Relaxed structures from a DFT study of one NH3 molecule in amorphous silicon oxycarbide with 9% C and no H (modelled as Si42C10O64)

They can include metastable forms, forms that only their symmetry keeps from distorting, and reference structures, such as a clean host or a free molecule. Many lattices were held, and may come from another functional. Learned potentials proposed many of the starting structures, and made any amorphous part.

A cell of the film with one added NH3 (10 C, 3 H, 1 N, 64 O and 42 Si atoms), relaxed in r2SCAN+rVV10:
120
Lattice="12.1767 0.158 0.2167 0.1586 11.6059 -0.4266 0.2166 -0.4225 12.1184" pbc="T T T"
Si 0.814 10.445 -0.284
Si 2.373 4.036 0.128
O 7.21 9.407 0.164
Si 4.467 6.014 0.283
C 4.891 7.829 0.531
C 3.712 2.785 0.559
Si 3.112 8.6 0.669
Si 11.93 4.819 0.835
Si 5.438 3.291 0.93
O 3.466 0.137 1.006
O 6.448 2.005 1.049
O 10.752 5.892 1.017
C 11.384 3.041 1.121
C 1.692 7.441 1.128
Si 9.441 2.853 1.21
O 0.54 10.086 1.272
C 8.332 4.498 1.384
O 7.55 11.441 1.524
Si 7.711 9.882 1.603
C 1.285 4.52 1.682
Si 3.143 1.518 1.79
O 3.798 5.733 1.832
O 3.186 9.657 1.893
Si 9.542 5.665 2.012
Si 0.563 8.636 1.991
O 9.251 9.688 2.039
O 1.564 1.72 2.161
O 11.277 8.14 2.216
Si 7.29 1.362 2.318
Si 2.219 6.041 2.282
Si 5.736 7.772 2.313
Si 0.517 2.949 2.376
O 8.927 7.089 2.394
O 8.786 2.013 2.458
O 5.694 3.899 2.459
O 6.394 6.323 2.602
O 6.886 8.893 2.568
Si 7.009 4.816 2.708
Si 9.807 8.388 2.785
O 5.206 11 3.062
O 3.891 1.585 3.21
Si 4.105 9.833 3.209
O 10.188 4.921 3.319
O 4.652 8.29 3.42
O 0.927 8.828 3.56
O 6.567 1.458 3.756
O 2.019 6.501 3.865
Si 5.067 0.97 4.203
O 12.222 3.097 4.155
O 7.701 4.536 4.169
H 4.978 3.496 4.431
O 9.779 8.429 4.394
O 3.129 10.26 4.405
Si 9.27 4.608 4.632
Si 1.114 7.655 4.66
N 4.912 2.761 5.138
O 11.877 7.093 5.237
O 9.835 3.226 5.271
O 9.496 5.923 5.544
Si 10.291 7.35 5.487
H 4.012 2.841 5.615
Si 11.432 2.971 5.574
Si 3.509 11.282 5.601
O 4.774 0.365 5.746
H 5.649 2.905 5.828
O 2.24 0.866 6.027
O 1.649 8.383 6.02
O 11.815 1.576 6.321
O 11.795 4.132 6.654
O 9.961 8.019 6.9
O 3.325 10.344 6.918
O 0.804 10.886 6.936
Si 0.912 0.858 6.965
Si 1.857 9.621 7.076
Si 11.143 4.534 8.097
O 1.328 1.83 8.202
O 9.588 4.019 8.237
O 11.291 6.139 8.2
Si 10.334 7.429 8.346
O 1.778 9.021 8.565
O 2.36 4.34 8.799
O 11.041 8.698 9.047
O 7.042 3.35 9.113
O 9.027 6.9 9.149
Si 1.324 3.114 9.227
O 4.952 4.919 9.16
O 3.345 6.967 9.217
Si 8.659 3.264 9.339
O 11.987 3.851 9.289
O 9.139 1.712 9.433
Si 3.427 5.346 9.547
Si 2.3 8.12 9.781
O 4.657 2.463 9.957
Si 5.703 3.727 9.982
O 9.898 10.943 10.065
O 6.864 7.829 10.207
O 1.139 7.164 10.42
Si 10.582 9.498 10.373
O 3.627 0.14 10.576
Si 9.896 0.939 10.641
O 11.478 1.316 10.645
Si 8.413 7.415 10.553
O 8.855 3.973 10.78
Si 3.563 1.723 10.927
C 1.816 2.46 10.912
O 5.325 9.818 11.026
O 9.505 8.514 11.071
C 2.673 9.206 11.279
O 11.892 9.703 11.261
Si 3.913 10.566 11.258
O 0.522 4.935 11.366
C 3.183 5.202 11.374
Si 6.115 8.491 11.494
Si 0.369 1.466 11.625
Si 1.581 6.16 11.619
O 8.249 6.276 11.7
C 6.058 4.271 11.794
Si 7.909 4.695 11.902
O 9.285 1.497 12.036
O 0.957 0.019 12.088

A cell of the film with one added NH3 (10 C, 3 H, 1 N, 64 O and 42 Si atoms), relaxed in r2SCAN+rVV10:
120
Lattice="12.1767 0.158 0.2167 0.1586 11.6059 -0.4266 0.2166 -0.4225 12.1184" pbc="T T T"
Si 0.852 10.465 -0.251
O 0.778 0.461 0.005
Si 2.404 4.053 0.163
O 7.256 9.375 0.209
Si 4.497 6.029 0.32
C 3.743 2.804 0.598
C 4.92 7.842 0.57
Si 3.142 8.614 0.703
Si 11.961 4.836 0.869
O 3.495 0.156 1.049
Si 5.469 3.31 0.963
O 6.478 2.023 1.073
O 10.786 5.911 1.054
Si 9.472 2.868 1.242
C 11.415 3.058 1.155
C 1.72 7.458 1.162
O 0.577 10.106 1.306
C 8.366 4.515 1.421
O 7.56 11.448 1.516
Si 7.736 9.892 1.642
C 1.316 4.538 1.716
Si 3.175 1.537 1.831
O 3.828 5.748 1.869
O 3.211 9.669 1.929
Si 9.573 5.687 2.047
Si 0.593 8.656 2.024
O 9.273 9.72 2.099
O 1.596 1.739 2.203
O 11.302 8.17 2.239
Si 7.319 1.366 2.334
Si 2.249 6.058 2.318
Si 0.547 2.968 2.411
O 8.958 7.114 2.419
Si 5.764 7.786 2.353
O 8.816 2.014 2.48
O 5.729 3.912 2.494
O 6.426 6.338 2.639
O 6.908 8.913 2.615
Si 7.042 4.83 2.744
Si 9.836 8.41 2.822
O 5.231 11.008 3.091
O 3.926 1.602 3.25
Si 4.13 9.842 3.244
O 10.217 4.95 3.36
O 4.675 8.299 3.456
O 0.95 8.842 3.595
O 6.606 1.45 3.777
O 2.05 6.519 3.9
Si 5.104 0.976 4.233
O 12.252 3.12 4.189
O 7.732 4.55 4.206
O 9.812 8.438 4.431
O 3.156 10.271 4.441
H 5.04 3.504 4.467
Si 9.3 4.625 4.671
Si 1.142 7.67 4.696
N 4.974 2.768 5.173
O 9.867 3.241 5.303
O 11.909 7.102 5.273
Si 10.324 7.361 5.526
Si 11.464 2.991 5.609
O 9.524 5.936 5.589
Si 3.541 11.294 5.635
H 4.08 2.855 5.659
O 4.807 0.371 5.775
H 5.72 2.904 5.856
O 2.275 0.881 6.059
O 1.675 8.401 6.056
O 11.851 1.596 6.355
O 11.824 4.153 6.689
O 9.996 8.035 6.936
Si 0.947 0.876 6.998
O 3.356 10.36 6.954
O 0.836 10.906 6.972
Si 1.887 9.638 7.111
Si 11.175 4.553 8.134
O 1.367 1.848 8.235
O 11.325 6.156 8.24
O 9.62 4.04 8.274
Si 10.369 7.448 8.383
O 1.809 9.039 8.601
O 2.393 4.359 8.834
O 7.074 3.369 9.149
O 11.08 8.717 9.08
O 4.985 4.938 9.197
O 9.06 6.924 9.185
Si 1.359 3.131 9.261
O 12.021 3.866 9.322
O 3.378 6.985 9.253
Si 8.691 3.282 9.374
O 9.173 1.73 9.463
Si 3.46 5.365 9.583
Si 2.334 8.139 9.816
O 4.691 2.484 9.998
Si 5.736 3.747 10.02
O 9.934 10.961 10.094
O 6.895 7.848 10.239
Si 10.62 9.518 10.404
O 1.172 7.183 10.456
O 3.673 0.157 10.618
Si 8.446 7.439 10.591
Si 9.931 0.957 10.67
O 11.513 1.334 10.677
O 8.887 3.985 10.818
C 1.85 2.477 10.946
Si 3.598 1.74 10.966
O 9.544 8.536 11.104
O 5.372 9.841 11.09
C 2.712 9.224 11.313
O 11.93 9.726 11.291
Si 3.953 10.583 11.303
O 0.552 4.952 11.399
C 3.214 5.219 11.409
Si 6.15 8.499 11.535
Si 0.403 1.484 11.659
Si 1.612 6.177 11.653
O 8.286 6.291 11.73
C 6.09 4.291 11.831
Si 7.942 4.712 11.938
O 9.318 1.517 12.064

A cell of the film with one added NH3 (10 C, 3 H, 1 N, 64 O and 42 Si atoms), relaxed in r2SCAN+rVV10:
120
Lattice="12.1767 0.158 0.2167 0.1586 11.6059 -0.4266 0.2166 -0.4225 12.1184" pbc="T T T"
Si 0.735 10.485 -0.279
Si 2.299 4.093 0.111
O 7.089 9.674 0.133
Si 4.418 6.051 0.255
C 3.631 2.822 0.545
C 4.849 7.885 0.497
Si 3.052 8.631 0.629
Si 11.866 4.869 0.814
Si 5.368 3.31 0.906
O 10.68 5.943 0.936
O 3.409 0.172 1.002
O 6.354 1.986 1.069
C 11.319 3.089 1.128
C 1.635 7.488 1.103
Si 9.372 2.905 1.224
C 8.27 4.524 1.302
O 0.478 10.141 1.283
Si 7.664 9.954 1.591
C 1.221 4.577 1.671
Si 3.07 1.565 1.769
O 3.746 5.789 1.806
O 7.55 11.509 1.785
Si 9.465 5.706 1.923
O 3.11 9.67 1.877
O 9.222 9.697 1.927
Si 0.517 8.682 1.978
O 1.506 1.771 2.179
O 11.245 8.155 2.203
Si 2.17 6.092 2.264
O 8.868 7.128 2.334
Si 5.696 7.791 2.26
Si 7.216 1.458 2.376
Si 0.459 3.01 2.373
O 5.644 3.918 2.422
O 8.691 2.137 2.52
O 6.344 6.347 2.535
O 6.861 8.896 2.505
Si 6.949 4.841 2.649
Si 9.759 8.418 2.719
O 5.193 10.895 2.994
O 3.854 1.597 3.191
O 10.138 4.984 3.24
Si 4.023 9.781 3.187
O 4.612 8.276 3.397
O 0.894 8.897 3.541
O 6.405 1.575 3.801
O 1.982 6.575 3.843
Si 5.002 0.808 4.018
O 7.668 4.601 4.107
O 12.178 3.167 4.157
O 9.725 8.498 4.331
O 3.113 10.345 4.369
Si 9.231 4.704 4.562
Si 1.083 7.726 4.643
O 9.791 3.332 5.237
O 11.842 7.174 5.208
Si 10.256 7.437 5.436
O 9.456 6.015 5.478
O 4.611 0.635 5.601
Si 11.385 3.08 5.572
Si 3.226 -0.156 5.949
O 2.048 0.945 5.921
O 1.624 8.481 5.992
O 11.666 1.667 6.347
H 7.539 2.882 6.654
O 11.753 4.228 6.653
H 8.841 1.896 6.795
Si 0.788 0.933 6.95
O 9.95 8.113 6.851
O 3.246 10.523 6.858
O 0.708 10.956 6.92
Si 1.807 9.728 7.048
N 8.028 2.255 7.294
H 7.401 1.472 7.481
Si 11.078 4.606 8.105
O 1.26 1.881 8.183
O 9.55 4.083 8.227
O 11.238 6.214 8.197
Si 10.279 7.504 8.302
O 1.756 9.118 8.537
O 2.276 4.399 8.793
O 8.93 6.986 9.039
Si 8.484 3.127 9.071
O 6.842 3.355 9.101
O 10.957 8.76 9.054
Si 1.253 3.167 9.216
O 4.863 4.998 9.159
O 3.263 7.032 9.193
O 11.923 3.905 9.284
O 9.052 1.623 9.459
Si 3.34 5.411 9.528
Si 2.225 8.184 9.757
O 4.494 2.527 9.931
Si 5.564 3.772 9.976
O 6.824 7.9 10.216
O 9.801 10.937 10.166
O 1.067 7.217 10.393
Si 10.495 9.496 10.417
Si 8.354 7.398 10.486
O 3.514 0.187 10.564
O 8.684 3.847 10.612
Si 9.807 0.94 10.696
O 11.386 1.333 10.666
Si 3.446 1.767 10.916
C 1.719 2.507 10.909
O 5.215 9.855 10.941
O 9.433 8.469 11.087
Si 3.821 10.611 11.237
O 0.475 4.975 11.344
C 2.589 9.253 11.27
O 11.815 9.699 11.293
C 3.116 5.258 11.358
Si 6.062 8.588 11.471
Si 0.283 1.508 11.629
Si 1.516 6.213 11.594
O 8.195 6.216 11.576
C 5.968 4.284 11.77
Si 7.852 4.624 11.762
O 0.878 0.059 12.093
O 9.219 1.48 12.108

A cell of the film with one added NH3 (10 C, 3 H, 1 N, 64 O and 42 Si atoms), relaxed in r2SCAN+rVV10:
120
Lattice="11.4653 -0.0098 0.0348 -0.0104 11.7536 -0.1837 0.0364 -0.1831 11.8966" pbc="T T T"
Si 11.25 8.868 -0.104
Si 0.844 6.253 -0.049
O 1.051 7.862 -0.033
Si 8.108 8.594 0.114
Si 5.285 9.461 0.244
O 3.342 0.637 0.294
Si 2.518 3.95 0.361
O 0.181 10.326 0.394
O 9.241 5.407 0.546
Si 5.563 3.943 0.613
O 1.094 3.34 0.856
C 9.775 8.253 0.938
Si 8.717 3.941 1.017
O 3.894 9.224 1.091
C 6.885 9.492 1.204
Si 9.966 6.472 1.534
C 3.879 3.93 1.61
C 7.851 1.152 1.673
C 0.249 5.879 1.687
C 7.01 4.071 1.806
Si 3.11 0.218 1.856
O 4.105 6.778 1.942
Si 0.326 10.91 1.881
O 11.125 0.607 1.958
Si 0.12 3.944 2.049
Si 7.473 11.167 1.991
O 9.054 10.788 2.139
O 1.911 10.995 2.126
C 9.903 3.243 2.22
O 4.519 11.405 2.198
Si 9.772 1.417 2.369
Si 3.737 8.29 2.41
O 6.774 6.856 2.506
Si 9.614 9.308 2.5
O 2.821 1.555 2.669
Si 6.949 2.457 2.746
Si 6.847 8.455 2.729
Si 3.879 5.401 2.767
O 2.143 8.123 2.86
Si 3.894 2.687 3.044
O 9.318 6.286 3.021
O 11.114 9.802 2.97
Si 6.723 5.361 3.143
Si 1.213 6.74 3.119
O 5.407 2.104 3.178
O 8.361 8.743 3.418
O 0.852 3.527 3.463
C 5.218 8.954 3.54
O 6.709 11.279 3.472
O 5.203 5.025 3.613
Si 5.147 10.787 3.55
O 9.867 1.426 4.034
C 2.464 5.688 3.986
O 7.743 2.821 4.122
Si 9.389 3.018 4.274
O 0.026 6.867 4.257
Si 10.077 6.067 4.447
O 3.265 3.173 4.493
Si 1.885 4.054 4.581
O 7.423 5.407 4.617
O 10.085 4.468 4.734
O 4.164 11.235 4.767
O 4.571 6.981 5.143
Si 5.468 8.282 5.237
Si 3.057 6.612 5.467
O 9.322 6.776 5.684
O 6.93 7.781 5.712
Si 7.753 6.396 5.852
O 2.136 7.917 5.882
O 1.14 4.084 6.049
N 9.261 2.605 6.199
Si 4.127 10.66 6.285
H 9.742 1.723 6.386
H 8.278 2.459 6.442
O 4.962 9.279 6.386
H 9.639 3.323 6.827
O 3.35 5.779 6.845
O 2.661 10.313 6.885
O 7.535 5.593 7.231
Si 1.966 8.871 7.213
O 5.006 -0.028 7.27
Si 0.913 4.471 7.612
O 0.444 9.188 7.676
O 1.234 6.016 8.058
O 10.828 4.537 8.171
Si 2.809 6.389 8.256
O 2.81 8.012 8.367
O 1.904 3.507 8.473
O 10.285 7.297 8.497
O 9.468 10.056 8.601
Si 5.78 0.061 8.658
O 6.608 1.45 8.659
Si 10.644 8.876 8.707
Si 7.468 5.349 8.828
O 6.859 10.642 8.77
O 4.574 3.107 8.866
O 7.031 3.858 9.219
Si 10.432 5.817 9.203
Si 3.221 3.796 9.392
O 3.441 5.439 9.396
O 6.365 6.383 9.407
Si 5.998 2.678 9.541
O 8.895 5.5 9.555
Si 8.245 10.532 9.634
O 4.549 0.231 9.719
O 11.076 8.951 10.239
O 11.358 5.769 10.571
O 8.234 9.273 10.643
O 8.293 0.174 10.735
O 3.01 3.105 10.845
Si 6.077 6.586 10.99
O 5.228 7.974 11.135
Si 4.758 0.477 11.313
C 5.912 2.065 11.372
O 5.416 10.764 11.485
O 8.634 2.765 11.588
O 5.545 5.138 11.566
Si 7.726 1.401 11.737
O 7.489 6.964 11.688
O 2.292 5.313 11.765

A cell of the film with one added NH3 (10 C, 3 H, 1 N, 64 O and 42 Si atoms), relaxed in r2SCAN+rVV10:
120
Lattice="11.4653 -0.0098 0.0348 -0.0104 11.7536 -0.1837 0.0364 -0.1831 11.8966" pbc="T T T"
Si 11.194 8.845 -0.052
Si 0.846 6.281 -0.047
O 1.043 7.892 0.045
O 3.408 0.749 0.246
Si 8.15 8.639 0.211
O 0.087 10.399 0.157
Si 2.535 3.963 0.331
Si 5.309 9.495 0.259
O 9.239 5.439 0.544
Si 5.577 3.949 0.597
O 1.113 3.34 0.829
Si 8.706 3.97 0.975
C 9.778 8.298 1.105
O 3.908 9.225 1.089
C 6.893 9.537 1.244
C 3.885 3.93 1.589
Si 9.952 6.494 1.567
Si 0.346 10.965 1.636
C 7.877 1.115 1.692
C 0.241 5.876 1.684
Si 3.151 0.276 1.777
O 11.095 0.643 1.825
C 7.016 4.056 1.8
O 1.928 11.04 1.835
O 4.055 6.778 1.93
Si 0.147 3.959 2.005
C 9.919 3.249 2.144
Si 7.499 11.149 2.122
O 4.51 11.417 2.188
Si 9.758 1.371 2.349
O 6.697 6.828 2.447
Si 3.703 8.294 2.403
O 9.053 10.835 2.548
O 2.832 1.56 2.661
Si 6.778 8.427 2.702
Si 6.963 2.448 2.752
Si 3.858 5.4 2.75
O 11.293 9.882 2.753
O 2.114 8.119 2.881
Si 9.689 9.342 2.874
Si 3.904 2.697 3.038
O 9.305 6.162 3.044
Si 6.692 5.355 3.124
Si 1.199 6.721 3.118
O 5.422 2.119 3.193
O 8.219 8.655 3.431
O 0.817 3.548 3.452
C 5.168 8.949 3.531
O 6.642 11.306 3.543
O 5.177 5.002 3.596
Si 5.092 10.785 3.555
O 9.932 1.538 4.029
Si 9.442 3.12 3.954
C 2.45 5.681 3.984
O 7.82 2.86 4.095
O 11.458 6.789 4.307
O 3.249 3.169 4.479
Si 10.049 5.977 4.479
Si 1.87 4.048 4.577
O 7.374 5.418 4.604
O 10.011 4.37 4.838
N 10.105 9.366 4.777
O 4.096 11.21 4.774
H 11.103 9.25 4.957
O 4.564 6.966 5.118
H 9.843 10.307 5.09
Si 5.45 8.274 5.226
H 9.58 8.677 5.326
Si 3.054 6.603 5.465
O 9.285 6.742 5.679
O 6.909 7.778 5.735
Si 7.699 6.371 5.86
O 2.129 7.911 5.907
O 1.132 4.083 6.039
Si 4.123 10.649 6.299
O 4.936 9.255 6.383
O 3.373 5.767 6.832
O 2.67 10.3 6.94
O 5.061 -0.061 7.247
O 7.501 5.594 7.243
Si 1.995 8.847 7.265
Si 0.913 4.43 7.615
O 0.469 9.162 7.739
O 1.262 5.978 8.055
O 10.855 4.497 8.214
Si 2.833 6.349 8.253
O 1.944 3.47 8.438
O 10.301 7.23 8.374
O 2.843 7.972 8.391
Si 5.839 0.05 8.635
O 9.499 10.002 8.629
O 6.661 1.438 8.653
Si 10.641 8.788 8.727
O 4.606 3.063 8.849
Si 7.484 5.355 8.841
O 6.911 10.627 8.776
Si 10.451 5.794 9.189
O 7.04 3.875 9.25
Si 3.255 3.762 9.359
O 3.484 5.401 9.379
O 6.406 6.409 9.435
Si 6.041 2.664 9.521
O 8.912 5.514 9.564
O 4.601 0.222 9.689
Si 8.285 10.522 9.664
O 10.959 8.675 10.274
O 11.373 5.801 10.569
O 8.33 0.184 10.734
O 8.284 9.318 10.732
O 3.03 3.11 10.826
Si 6.132 6.621 11.017
O 5.274 8.002 11.156
Si 4.814 0.505 11.273
C 5.952 2.07 11.355
O 5.429 10.789 11.487
O 8.652 2.758 11.585
O 5.591 5.169 11.59
Si 7.749 1.389 11.738
O 7.535 7.016 11.721
O 2.29 5.329 11.756

A cell of the film with one added NH3 (10 C, 3 H, 1 N, 64 O and 42 Si atoms), relaxed in r2SCAN+rVV10:
120
Lattice="11.4653 -0.0098 0.0348 -0.0104 11.7536 -0.1837 0.0364 -0.1831 11.8966" pbc="T T T"
Si 0.874 6.284 -0.074
O 1.07 7.897 -0.032
Si 8.114 8.595 0.124
O 3.36 0.623 0.301
Si 2.557 3.97 0.332
Si 5.308 9.481 0.256
O 0.166 10.346 0.405
O 9.252 5.426 0.521
Si 5.571 3.952 0.599
O 1.124 3.348 0.804
C 9.784 8.263 0.949
Si 8.712 3.961 0.95
O 3.916 9.248 1.104
C 6.908 9.507 1.227
Si 9.983 6.474 1.528
C 3.899 3.937 1.598
C 7.879 1.153 1.693
C 0.268 5.895 1.656
C 7.028 4.083 1.783
Si 3.135 0.211 1.863
O 4.128 6.792 1.924
Si 0.357 10.884 1.904
O 11.161 0.592 2.042
Si 0.171 3.976 1.984
Si 7.482 11.169 2.03
C 9.941 3.248 2.119
O 1.94 10.979 2.134
O 9.069 10.812 2.234
O 4.54 11.413 2.23
Si 9.791 1.38 2.387
Si 3.748 8.296 2.409
O 6.801 6.863 2.49
Si 9.628 9.307 2.518
O 2.84 1.556 2.66
Si 6.963 2.478 2.738
Si 3.896 5.414 2.747
Si 6.861 8.455 2.744
O 2.147 8.128 2.841
Si 3.91 2.696 3.029
O 9.353 6.205 3.022
O 11.139 9.777 2.984
Si 6.738 5.375 3.135
Si 1.228 6.736 3.102
O 5.432 2.124 3.185
O 0.85 3.566 3.418
O 8.386 8.717 3.429
O 6.712 11.28 3.504
O 5.22 5.038 3.594
C 5.228 8.943 3.557
Si 5.151 10.776 3.582
Si 9.435 3.177 3.927
C 2.485 5.698 3.949
O 9.915 1.597 4.071
O 7.817 2.908 4.074
O 0.04 6.81 4.253
O 3.272 3.183 4.463
Si 10.086 6.034 4.475
Si 1.895 4.072 4.557
O 7.429 5.427 4.609
O 10.036 4.406 4.805
O 4.154 11.202 4.796
O 4.572 6.967 5.178
Si 5.474 8.262 5.258
Si 3.04 6.611 5.456
O 9.334 6.755 5.695
O 6.948 7.778 5.71
O 2.121 7.933 5.84
Si 7.758 6.386 5.869
O 1.16 4.086 5.991
Si 4.135 10.63 6.32
O 4.984 9.262 6.414
H 10.8 2.221 6.566
O 3.268 5.755 6.811
O 2.677 10.269 6.936
H 0.71 1.589 7.175
O 7.528 5.605 7.248
Si 1.914 8.84 7.2
O 4.999 -0.032 7.287
N 11.437 2.267 7.364
Si 0.727 4.094 7.599
O 0.402 9.262 7.625
O 1.1 5.736 8.037
H 10.907 1.984 8.191
Si 2.618 6.252 8.212
O 10.685 4.454 8.262
O 2.592 7.881 8.365
O 1.944 3.361 8.472
O 10.354 7.313 8.46
O 9.457 10.064 8.604
Si 5.786 0.075 8.668
O 6.634 1.448 8.683
Si 10.645 8.893 8.692
O 6.849 10.642 8.788
O 4.627 3.119 8.865
Si 7.502 5.378 8.851
Si 10.472 5.824 9.173
O 7.093 3.879 9.276
Si 3.235 3.756 9.361
O 3.375 5.396 9.356
O 6.36 6.387 9.414
Si 6.046 2.699 9.543
O 8.905 5.642 9.583
Si 8.238 10.526 9.64
O 4.552 0.238 9.731
O 11.082 8.984 10.23
O 11.376 5.81 10.574
O 8.307 0.166 10.75
O 8.236 9.271 10.654
O 3.06 3.099 10.842
Si 6.075 6.601 10.989
O 5.243 8.001 11.144
Si 4.774 0.489 11.318
C 5.931 2.07 11.381
O 5.453 10.788 11.505
O 8.65 2.751 11.559
O 5.541 5.153 11.569
Si 7.734 1.393 11.739
O 7.48 6.972 11.711
O 2.322 5.337 11.763
Si 11.292 8.701 11.782

A cell of the film with one added NH3 (10 C, 3 H, 1 N, 64 O and 42 Si atoms), relaxed in r2SCAN+rVV10:
120
Lattice="11.4653 -0.0098 0.0348 -0.0104 11.7536 -0.1837 0.0364 -0.1831 11.8966" pbc="T T T"
Si 0.858 6.29 -0.042
O 1.059 7.895 -0.003
Si 11.272 8.938 0.003
Si 8.118 8.578 0.1
O 3.367 0.637 0.246
Si 5.301 9.452 0.227
Si 2.524 3.962 0.331
O 9.236 5.414 0.529
Si 5.551 3.926 0.589
O 0.118 10.312 0.689
O 1.101 3.342 0.829
Si 8.689 3.951 0.954
C 9.758 8.235 0.951
O 3.917 9.204 1.081
C 6.901 9.49 1.191
Si 9.962 6.466 1.537
C 3.868 3.908 1.595
C 7.861 1.137 1.675
C 0.253 5.885 1.684
Si 3.151 0.163 1.79
C 7 4.058 1.779
O 4.088 6.763 1.935
O 11.132 0.608 1.993
Si 0.14 3.965 2.005
O 2.021 10.879 2.034
Si 7.491 11.148 2.009
C 9.91 3.248 2.131
O 4.585 11.415 2.147
O 9.066 10.78 2.238
Si 0.382 10.929 2.219
Si 9.771 1.378 2.341
Si 3.731 8.28 2.401
O 6.754 6.837 2.462
Si 9.602 9.265 2.527
O 2.827 1.488 2.642
Si 6.937 2.451 2.734
Si 6.836 8.434 2.703
Si 3.87 5.384 2.754
O 2.141 8.108 2.883
Si 3.875 2.656 3.018
O 9.338 6.203 3.034
Si 6.705 5.354 3.122
Si 1.208 6.722 3.135
O 11.073 9.642 3.11
O 5.402 2.106 3.186
O 8.331 8.688 3.417
O 0.806 3.539 3.454
C 5.216 8.95 3.517
Si 5.156 10.781 3.52
O 6.717 11.272 3.484
O 5.193 4.996 3.596
Si 9.401 3.145 3.942
O 9.867 1.558 4.045
C 2.469 5.67 3.981
H 1.368 0.738 4.098
O 7.78 2.886 4.076
N 0.716 -0.047 4.195
O 0.032 6.757 4.3
O 3.208 3.122 4.46
Si 10.061 6.007 4.487
H 11.313 0.31 4.637
Si 1.862 4.056 4.575
O 7.402 5.426 4.591
H 1.118 11.022 4.647
O 4.147 11.225 4.728
O 9.999 4.382 4.811
O 4.567 6.985 5.09
Si 5.475 8.277 5.213
Si 3.067 6.605 5.46
O 9.311 6.733 5.708
O 6.926 7.774 5.71
Si 7.73 6.378 5.854
O 2.142 7.91 5.892
O 1.128 4.107 6.041
Si 4.148 10.66 6.257
O 4.963 9.272 6.362
O 3.404 5.782 6.832
O 2.671 10.316 6.843
O 5.041 -0.033 7.228
O 7.486 5.583 7.224
Si 2.004 8.866 7.232
Si 0.908 4.494 7.613
O 0.507 9.214 7.747
O 1.282 6.038 8.033
O 10.849 4.593 8.206
Si 2.856 6.388 8.242
O 1.922 3.522 8.446
O 2.88 8.013 8.359
Si 5.817 0.057 8.62
O 10.352 7.364 8.614
O 9.521 10.086 8.633
O 6.632 1.446 8.652
O 6.895 10.638 8.74
Si 7.467 5.344 8.819
Si 10.716 8.94 8.809
O 4.59 3.096 8.851
Si 10.441 5.847 9.236
O 7.045 3.863 9.26
Si 3.24 3.796 9.364
O 3.474 5.435 9.386
O 6.353 6.371 9.397
Si 6.018 2.671 9.524
O 8.89 5.546 9.539
Si 8.266 10.527 9.63
O 4.575 0.209 9.675
O 11.138 9.114 10.343
O 11.364 5.781 10.603
O 8.239 9.254 10.626
O 8.292 0.157 10.748
O 3.015 3.116 10.822
Si 6.071 6.576 10.977
O 5.23 7.966 11.121
Si 4.779 0.459 11.267
C 5.915 2.049 11.355
O 5.428 10.746 11.45
O 8.629 2.75 11.557
O 5.532 5.13 11.562
Si 7.721 1.385 11.725
O 7.482 6.953 11.679
O 2.3 5.332 11.765

A cell of the film with one added NH3 (10 C, 3 H, 1 N, 64 O and 42 Si atoms), relaxed in r2SCAN+rVV10:
120
Lattice="11.4653 -0.0098 0.0348 -0.0104 11.7536 -0.1837 0.0364 -0.1831 11.8966" pbc="T T T"
Si 0.804 6.235 -0.053
Si 11.205 8.841 -0.086
O 1.013 7.843 -0.016
Si 8.064 8.56 0.132
O 3.287 0.575 0.301
Si 5.247 9.438 0.268
Si 2.48 3.927 0.355
O 0.132 10.295 0.43
O 9.197 5.39 0.536
Si 5.51 3.91 0.602
O 1.059 3.306 0.848
Si 8.651 3.923 0.958
C 9.73 8.224 0.968
O 3.853 9.204 1.115
C 6.852 9.466 1.23
Si 9.922 6.437 1.548
C 3.833 3.9 1.609
C 7.815 1.116 1.68
C 0.207 5.853 1.683
C 6.965 4.047 1.79
Si 3.072 0.173 1.867
Si 0.302 10.852 1.923
O 11.104 0.557 2.027
Si 0.098 3.934 2.015
O 4.062 6.753 1.953
Si 7.427 11.135 2.019
C 9.876 3.206 2.129
O 9.014 10.776 2.218
O 1.884 10.944 2.162
O 4.483 11.384 2.224
Si 9.727 1.335 2.375
Si 3.689 8.262 2.428
O 6.733 6.828 2.507
Si 9.57 9.277 2.531
O 2.777 1.522 2.661
Si 6.903 2.436 2.732
Si 6.804 8.423 2.749
Si 3.834 5.369 2.764
O 2.09 8.085 2.873
Si 3.846 2.656 3.04
O 9.285 6.173 3.037
O 11.078 9.749 3.004
Si 6.678 5.336 3.145
Si 1.17 6.694 3.131
O 5.37 2.089 3.191
O 8.324 8.689 3.437
O 0.765 3.529 3.461
O 6.663 11.255 3.496
O 5.159 4.985 3.608
C 5.173 8.926 3.557
Si 5.103 10.758 3.576
Si 9.387 3.109 3.946
C 2.427 5.65 3.986
O 9.837 1.525 4.053
O 7.76 2.863 4.07
O 11.446 6.746 4.314
O 3.192 3.132 4.481
Si 10.021 5.985 4.486
Si 1.82 4.026 4.585
O 7.358 5.394 4.626
O 9.965 4.361 4.809
O 4.121 11.203 4.794
O 4.536 6.944 5.144
Si 5.428 8.249 5.253
Si 3.022 6.572 5.472
O 9.278 6.72 5.702
O 6.897 7.761 5.711
H 6.569 2.874 5.793
H 5.313 3.899 5.87
Si 7.7 6.364 5.877
O 2.098 7.875 5.888
O 1.077 4.065 6.044
Si 4.085 10.621 6.312
N 5.806 3.177 6.394
O 4.921 9.241 6.405
H 5.159 2.392 6.457
O 3.325 5.727 6.837
O 2.622 10.264 6.908
Si 1.93 8.819 7.232
O 4.965 -0.064 7.293
O 7.479 5.608 7.265
Si 0.833 4.424 7.616
O 0.411 9.138 7.699
O 1.198 5.969 8.039
O 10.772 4.512 8.206
Si 2.77 6.325 8.249
O 2.781 7.949 8.371
O 1.839 3.455 8.461
O 10.239 7.264 8.519
O 9.425 10.011 8.615
Si 5.741 0.008 8.686
O 6.578 1.382 8.722
Si 10.604 8.839 8.725
Si 7.403 5.311 8.845
O 6.811 10.577 8.789
O 4.487 3.002 8.9
Si 10.366 5.779 9.218
O 6.953 3.849 9.311
Si 3.151 3.73 9.386
O 3.392 5.369 9.39
O 6.308 6.364 9.425
Si 5.943 2.638 9.528
O 8.829 5.477 9.581
Si 8.203 10.486 9.642
O 4.498 0.155 9.739
O 11.031 8.931 10.261
O 11.308 5.753 10.585
O 8.2 9.236 10.666
O 8.245 0.124 10.753
O 2.931 3.061 10.849
Si 6.025 6.562 11.003
O 5.184 7.954 11.16
Si 4.707 0.438 11.324
C 5.852 2.027 11.383
O 5.392 10.744 11.524
O 8.576 2.723 11.561
O 5.481 5.121 11.587
Si 7.666 1.358 11.727
O 7.436 6.935 11.713
O 2.252 5.293 11.772
